Relaxed surfaces of RhGe (Pnma)

Miller indices refer to the conventional cell with roughly a = 5.6 Å, b = 3.3 Å, c = 6.4 Å. A slab's termination, or an adsorbate's site, needn't be the most stable one. Unless it was free, the lattice is the bulk crystal's, which may come from another functional.

A (011) slab (16 Ge and 16 Rh atoms), relaxed in LDA:
32
Lattice="5.6073 0 0 0 7.1467 0 0 0 24.8729" pbc="T T F"
Ge 3.869 0.937 7.395
Ge 4.541 4.511 7.395
Rh 0.034 2.45 7.975
Rh 2.769 6.024 7.975
Rh 2.88 2.973 8.235
Rh 5.531 6.546 8.235
Ge 1.669 0.919 8.941
Ge 1.135 4.493 8.941
Ge 4.533 2.823 10.085
Ge 3.878 6.397 10.085
Rh 0.03 0.753 10.896
Rh 2.774 4.327 10.896
Rh 2.836 1.291 11.109
Rh 5.575 4.864 11.109
Ge 1.09 2.804 11.885
Ge 1.713 6.378 11.885
Ge 4.517 1.366 12.988
Ge 3.894 4.94 12.988
Rh 2.772 2.88 13.764
Rh 0.032 6.453 13.764
Rh 5.577 3.417 13.977
Rh 2.833 6.991 13.977
Ge 1.074 1.347 14.788
Ge 1.73 4.92 14.788
Ge 3.938 3.251 15.932
Ge 4.472 6.825 15.932
Rh 2.727 1.198 16.638
Rh 0.076 4.771 16.638
Rh 5.573 1.72 16.898
Rh 2.838 5.294 16.898
Ge 1.738 3.233 17.478
Ge 1.066 6.807 17.478

A (101) slab (12 Ge and 12 Rh atoms), relaxed in LDA:
24
Lattice="3.2611 0 0 0 8.4784 0 0 0 25.8843" pbc="T T F"
Ge 0.815 7.421 7.243
Ge 0.815 2.669 7.746
Rh 2.446 0.789 7.853
Rh 0.815 5.114 8.032
Rh 2.446 3.201 9.548
Rh 0.815 7.532 9.645
Ge 2.446 5.645 9.724
Ge 2.446 0.812 10.287
Ge 0.815 2.853 11.39
Ge 0.815 6.49 11.93
Rh 2.446 4.639 12.047
Rh 0.815 0.458 12.126
Rh 0.815 2.778 13.838
Rh 2.446 6.959 13.758
Ge 2.446 0.927 13.954
Ge 2.446 4.564 14.494
Ge 0.815 6.605 15.597
Ge 0.815 1.772 16.16
Rh 2.446 8.363 16.24
Rh 0.815 4.216 16.337
Rh 2.446 2.303 17.852
Rh 0.815 6.628 18.032
Ge 2.446 4.748 18.138
Ge 2.446 8.475 18.641

A (210) slab (20 Ge and 20 Rh atoms), relaxed in LDA:
40
Lattice="6.3593 0 0 0 8.6012 0 0 0 24.3961" pbc="T T F"
Ge 3.716 1.414 7.279
Ge 5.823 5.715 7.279
Rh 5.088 3.409 7.648
Rh 4.451 7.709 7.648
Rh 2.001 0.262 8.62
Ge 0.524 2.168 8.563
Rh 1.179 4.562 8.62
Ge 2.655 6.468 8.563
Ge 3.457 3.779 9.277
Ge 6.082 8.08 9.277
Rh 4.495 1.402 9.61
Rh 5.044 5.702 9.61
Rh 1.906 2.535 10.666
Rh 1.274 6.835 10.666
Ge 2.806 0.188 10.868
Ge 0.374 4.488 10.868
Ge 6.023 1.779 11.416
Ge 3.516 6.08 11.416
Rh 4.463 3.72 11.619
Rh 5.076 8.021 11.619
Rh 1.283 0.58 12.777
Rh 1.896 4.881 12.777
Ge 2.843 2.521 12.98
Ge 0.336 6.822 12.98
Ge 5.985 4.113 13.528
Ge 3.554 8.414 13.528
Rh 5.086 1.766 13.73
Rh 4.453 6.067 13.73
Rh 1.316 2.899 14.786
Rh 1.864 7.2 14.786
Ge 0.278 0.521 15.12
Ge 2.902 4.822 15.12
Ge 3.704 2.133 15.833
Rh 5.181 4.039 15.776
Ge 5.835 6.434 15.833
Rh 4.358 8.339 15.776
Rh 1.908 0.892 16.749
Rh 1.271 5.193 16.749
Ge 0.536 2.887 17.117
Ge 2.644 7.187 17.117

A (001) slab (8 Ge and 8 Rh atoms), relaxed in LDA:
16
Lattice="3.2611 0 0 0 5.6073 0 0 0 26.2334" pbc="T T F"
Ge 0.815 1.204 7.358
Rh 2.446 2.788 8.127
Rh 2.446 5.552 8.62
Ge 0.815 3.898 9.552
Ge 2.446 1.694 10.352
Rh 0.815 0.027 11.233
Rh 0.815 2.823 11.818
Ge 2.446 4.514 12.698
Ge 0.815 1.093 13.535
Rh 2.446 2.785 14.416
Rh 2.446 5.58 15.001
Ge 0.815 3.914 15.881
Ge 2.446 1.709 16.681
Rh 0.815 0.055 17.613
Rh 0.815 2.819 18.106
Ge 2.446 4.403 18.875

A (111) slab (16 Ge and 16 Rh atoms), relaxed in LDA:
32
Lattice="6.4867 0 0 1.6395 6.9561 0 0 0 24.4322" pbc="T T F"
Rh 1.862 6.074 7.499
Ge 6.141 6.748 8.034
Ge 2.288 3.945 8.348
Rh 4.482 5.007 8.264
Ge 1.856 0.429 8.526
Ge 5.872 3.062 8.487
Rh 3.676 2.037 8.61
Rh 6.094 0.901 9.582
Rh 6.935 4.914 9.672
Ge 4.596 5.507 10.586
Rh 2.818 3.827 10.813
Rh 2.088 0.903 10.974
Ge 4.329 1.927 10.955
Ge 7.046 2.82 11.012
Ge 1.95 6.134 11.224
Rh 6.124 6.675 12.062
Rh 5.21 3.81 12.37
Ge 2.897 4.351 13.208
Ge 2.648 0.709 13.42
Ge 5.365 1.601 13.478
Rh 1.12 2.626 13.458
Rh 2.03 6.658 13.62
Ge 6.738 4.978 13.846
Rh 4.399 5.571 14.76
Rh 3.6 2.628 14.851
Rh 6.019 1.492 15.822
Ge 3.822 0.467 15.945
Ge 1.351 3.1 15.906
Ge 2.559 6.54 16.085
Rh 6.852 5.478 16.168
Ge 5.193 3.737 16.398
Rh 2.985 4.411 16.933

A (211) slab (24 Ge and 24 Rh atoms), relaxed in LDA:
48
Lattice="7.1467 0 0 -2.9762 8.0699 0 0 0 25.6319" pbc="T T F"
Ge 6.172 0.772 7.366
Rh 4.483 6.818 7.634
Ge 2.321 0.254 7.65
Ge -0.554 5.556 7.841
Rh 2.132 2.747 7.918
Rh -0.84 3.104 8.034
Rh 1.498 7.103 7.994
Ge 2.847 5.076 8.189
Ge 4.223 2.784 9.141
Ge 0.666 2.33 9.73
Rh 0.827 4.819 9.697
Rh 5.756 0.931 9.799
Rh 4.95 5.037 9.777
Ge -2.27 7.582 9.878
Rh 2.762 1.004 9.956
Ge 1.34 7.139 10.389
Ge 2.87 4.837 11.138
Ge -0.742 4.399 11.641
Rh 4.345 2.915 11.694
Rh -0.709 6.885 11.677
Rh 3.404 7.135 11.84
Ge 6.408 1.601 12.041
Rh 1.327 3.084 11.963
Ge 2.825 1.126 12.441
Ge 1.345 6.944 13.19
Ge -2.237 6.469 13.591
Rh 2.844 4.986 13.669
Rh 0.767 0.935 13.792
Rh -0.174 5.155 13.937
Rh 4.88 1.185 13.955
Ge 4.912 3.671 13.99
Ge 1.3 3.233 14.494
Ge 2.831 0.931 15.243
Rh 1.408 7.066 15.676
Ge 6.441 0.488 15.754
Rh -1.585 7.139 15.833
Rh -0.779 3.033 15.855
Rh 3.343 3.251 15.935
Ge 3.505 5.74 15.902
Ge -0.052 5.286 16.491
Ge 1.323 2.994 17.442
Rh 2.673 0.967 17.638
Rh 5.011 4.966 17.598
Rh 2.039 5.323 17.714
Ge 4.724 2.514 17.791
Rh -0.312 1.252 17.998
Ge 1.85 7.816 17.982
Ge -2.001 7.298 18.266

A (212) slab (24 Ge and 24 Rh atoms), relaxed in LDA:
48
Lattice="8.4784 0 0 3.7085 7.7607 0 0 0 24.9257" pbc="T T F"
Rh 4.735 2.708 7.645
Ge 9.637 6.225 7.841
Ge 5.036 7.163 7.755
Rh 7.194 6.221 8.071
Ge 6.561 3.944 8.429
Rh 9.01 3.976 8.369
Ge 2.902 3.566 8.829
Rh 11.328 7.615 8.79
Ge 0.91 1.643 8.926
Ge 5.63 1.206 9.216
Rh 4.676 5.307 9.309
Rh 3.216 1.083 9.475
Rh 7.501 2.459 10.243
Rh 8.999 6.72 10.237
Ge 6.585 6.536 10.357
Ge 9.284 4.32 10.707
Ge 11.375 6.192 10.793
Rh 0.958 0.161 10.969
Ge 5.73 3.921 11.208
Rh 3.273 3.801 11.278
Rh 5.218 1.522 11.693
Ge 2.798 1.481 11.912
Rh 7.553 5.286 12.25
Ge 7.623 1.207 12.307
Ge 9.334 7.016 12.619
Rh 9.404 2.936 12.676
Ge 5.68 6.741 13.014
Rh 3.26 6.7 13.232
Rh 5.205 4.421 13.648
Ge 2.748 4.302 13.717
Rh 3.812 0.301 13.957
Ge 5.582 2.031 14.132
Ge 7.673 3.902 14.219
Ge 1.893 1.686 14.569
Rh 7.958 1.502 14.689
Rh 9.456 5.763 14.682
Rh 5.263 7.14 15.451
Rh 3.802 2.915 15.617
Ge 11.327 7.016 15.71
Ge 7.569 6.579 15.999
Rh 5.628 0.608 16.136
Ge 5.577 4.656 16.096
Ge 10.396 4.278 16.497
Rh 7.947 4.247 16.557
Rh 1.285 2.001 16.855
Ge 7.319 1.997 17.085
Ge 3.442 1.059 17.17
Rh 3.744 5.514 17.281

A (311) slab (28 Ge and 28 Rh atoms), relaxed in LDA:
56
Lattice="7.1467 0 0 2.6825 10.355 0 0 0 25.6779" pbc="T T F"
Ge 8.907 10.118 7.415
Rh 6.347 2.161 7.775
Ge 5.076 9.404 7.79
Rh 3.026 8.132 7.964
Rh 7.244 8.482 8.278
Ge 5.132 6.811 8.368
Ge 4.276 2.166 8.85
Ge 8.536 6.492 8.806
Rh 7.725 4.209 9.065
Rh 4.806 4.522 9.077
Ge 0.873 1.74 9.372
Rh 2.852 0.434 9.706
Rh 5.793 0.349 9.756
Ge 3.41 9.333 10.025
Ge 2.711 4.423 10.248
Rh 6.499 6.54 10.355
Rh 3.479 6.768 10.382
Ge 7.061 8.955 10.624
Ge 6.256 4.099 10.929
Rh 4.218 2.684 11.3
Rh 1.214 2.937 11.512
Ge 8.54 6.825 11.743
Ge 6.343 1.431 11.806
Rh 5.002 8.956 11.861
Rh 9.117 9.209 12.029
Ge 2.735 0.999 12.236
Ge 4.929 6.504 12.307
Rh 2.852 5.06 12.716
Rh 6.977 5.295 12.961
Ge 4.9 3.851 13.371
Ge 7.094 9.356 13.442
Rh 0.712 1.146 13.649
Rh 4.827 1.399 13.816
Ge 1.289 3.53 13.935
Ge 3.486 8.924 13.872
Rh 8.615 7.418 14.165
Rh 5.611 7.671 14.377
Ge 3.573 6.256 14.749
Ge 2.768 1.4 15.054
Rh 6.35 3.587 15.296
Rh 3.33 3.815 15.323
Ge 7.119 5.932 15.43
Ge 6.42 1.023 15.653
Rh 4.036 10.006 15.922
Rh 6.977 9.921 15.972
Ge 8.957 8.615 16.306
Rh 5.024 5.833 16.601
Rh 2.105 6.146 16.613
Ge 5.554 8.189 16.828
Ge 1.293 3.863 16.872
Ge 4.697 3.544 17.31
Rh 2.585 1.873 17.4
Rh 6.804 2.223 17.714
Ge 4.753 0.951 17.887
Rh 3.482 8.194 17.903
Ge 0.923 0.237 18.263
